Relaxed structures: In0.25Ga0.75N/In0.25Al0.125Ga0.625N on ZnO(10−10)

Each layer is strained to the substrate's lattice, and an alloy is one quasirandom cell.

Bulk In0.25Al0.125Ga0.625N, strained in its (10-10) plane (2 Al, 10 Ga, 4 In and 16 N atoms), relaxed in r2SCAN+rVV10:
32
Lattice="10.428 0 0 0 6.456 0 0 -3.228 5.7036" pbc="T T T"
N 0.563 1.592 0.836
N 0.501 4.861 0.813
Ga 3.936 1.625 0.949
Ga 9.084 1.595 0.943
Ga 3.988 4.838 0.917
N 5.953 4.847 0.883
Ga 9.02 4.846 0.921
N 5.867 1.619 1.052
N 3.36 3.249 1.785
In 1.32 -0.019 1.905
Ga 6.479 0.013 1.933
N 8.45 -0.004 1.929
In 1.248 3.243 1.884
Ga 6.545 3.223 1.901
N 8.506 3.218 1.913
N 3.451 -0.012 1.953
Al 3.904 0.023 3.826
Ga 9.112 0.009 3.808
N 5.79 0.144 3.778
N 6.007 3.101 3.754
In 3.894 3.215 3.81
Ga 9.112 3.2 3.818
N 0.615 0.006 3.89
N 0.65 3.219 3.908
Al 6.53 1.605 4.732
N 8.415 1.594 4.744
Ga 1.26 -1.595 4.774
In 6.518 -1.585 4.755
N 8.616 -1.619 4.75
N 3.249 -1.478 4.803
N 3.216 1.484 4.815
Ga 1.262 1.593 4.778

A superlattice of the two layers (4 Al, 44 Ga, 16 In and 64 N atoms), relaxed in r2SCAN:
128
Lattice="10.428 0 0 0 6.456 0 0 0 22.8822" pbc="T T T"
N 5.869 4.942 0.737
Ga 3.868 1.648 0.947
N 0.654 1.73 0.94
N 0.602 4.71 0.912
Ga 3.917 4.805 0.889
Ga 9.107 4.81 0.926
N 5.792 1.52 1.028
Ga 9.158 1.632 0.967
N 3.336 6.432 1.731
Ga 6.542 6.413 1.848
Ga 1.299 3.236 1.941
In 6.48 3.288 1.919
In 1.24 6.431 1.909
N 8.529 6.446 1.899
N 3.275 3.247 1.953
N 8.599 3.223 1.952
N 6.016 6.319 3.711
N 0.697 3.233 3.821
Ga 9.184 3.232 3.824
In 3.901 6.43 3.772
Ga 9.107 6.43 3.825
Ga 3.812 3.249 3.864
N 5.734 3.345 3.871
N 0.627 6.441 3.924
Ga 1.255 1.609 4.791
In 6.521 1.622 4.765
N 8.636 1.617 4.779
N 3.208 1.68 4.836
Ga 1.253 4.838 4.809
Ga 6.532 4.813 4.791
N 8.489 4.813 4.785
N 3.178 4.773 4.864
N 0.636 1.514 6.615
N 5.854 4.756 6.616
N 0.591 4.941 6.61
Ga 3.862 1.627 6.68
Ga 9.143 1.592 6.676
N 5.784 1.702 6.725
Ga 3.903 4.83 6.663
Ga 9.099 4.851 6.667
In 1.234 3.238 7.641
N 3.331 3.241 7.566
Ga 6.527 3.222 7.628
N 8.516 3.219 7.638
Ga 1.292 6.448 7.599
N 3.27 6.446 7.649
In 6.471 6.453 7.713
N 8.59 6.454 7.66
N 0.694 0.001 9.47
Ga 9.178 0.005 9.533
N 5.996 3.152 9.492
Ga 3.798 0.017 9.575
In 3.88 3.217 9.595
Ga 9.102 3.216 9.564
N 5.72 0.103 9.671
N 0.628 3.224 9.661
Ga 1.237 1.58 10.494
Ga 6.528 1.616 10.524
N 8.472 1.586 10.487
Ga 1.244 4.875 10.499
N 8.616 4.862 10.502
N 3.17 1.508 10.622
In 6.511 4.861 10.61
N 3.207 4.955 10.624
N 0.501 1.57 12.249
N 0.55 4.884 12.275
Ga 3.968 1.58 12.399
N 5.927 1.633 12.39
Ga 9.029 1.593 12.383
Ga 9.077 4.863 12.414
Ga 3.931 4.891 12.453
N 5.869 4.849 12.631
N 3.349 3.219 13.208
In 1.233 3.212 13.31
In 1.316 0.017 13.381
N 8.449 0.004 13.409
Ga 6.48 0.056 13.444
Ga 6.545 3.196 13.408
N 8.511 3.227 13.378
N 3.439 0.028 13.491
N 5.996 3.073 15.245
Al 3.907 0.038 15.334
Ga 9.117 0.015 15.291
N 5.794 0.171 15.279
In 3.88 3.209 15.253
Ga 9.125 3.203 15.292
N 0.618 0.011 15.37
N 0.665 3.218 15.362
Al 6.538 1.608 16.236
N 8.425 1.601 16.229
N 8.619 4.838 16.226
Ga 1.271 4.864 16.247
In 6.515 4.865 16.205
N 3.217 1.497 16.307
Ga 1.267 1.595 16.266
N 3.261 4.972 16.276
N 0.519 1.627 18.013
N 0.577 4.83 18.021
Ga 3.991 1.608 18.105
N 5.961 1.62 18.068
Ga 9.039 1.622 18.109
Ga 9.096 4.828 18.123
Ga 3.946 4.856 18.127
N 5.88 4.849 18.213
N 3.364 0.017 18.983
In 1.249 0.013 19.114
In 1.331 3.215 19.095
N 3.461 3.218 19.121
Ga 6.492 3.241 19.098
N 8.463 3.228 19.11
N 8.528 6.45 19.106
Ga 6.561 6.454 19.06
N 5.812 3.362 20.938
N 6.023 6.342 20.893
Al 3.924 3.246 20.976
Ga 9.117 3.234 20.989
In 3.908 6.44 21.016
Ga 9.122 6.434 21.024
N 0.613 3.229 21.076
N 0.661 6.447 21.17
In 6.523 1.633 21.938
Al 6.538 4.845 21.857
N 8.435 4.818 21.944
N 8.632 1.617 21.966
Ga 1.28 1.664 22.004
N 3.257 1.775 21.965
N 3.214 4.678 21.96
Ga 1.277 4.786 22
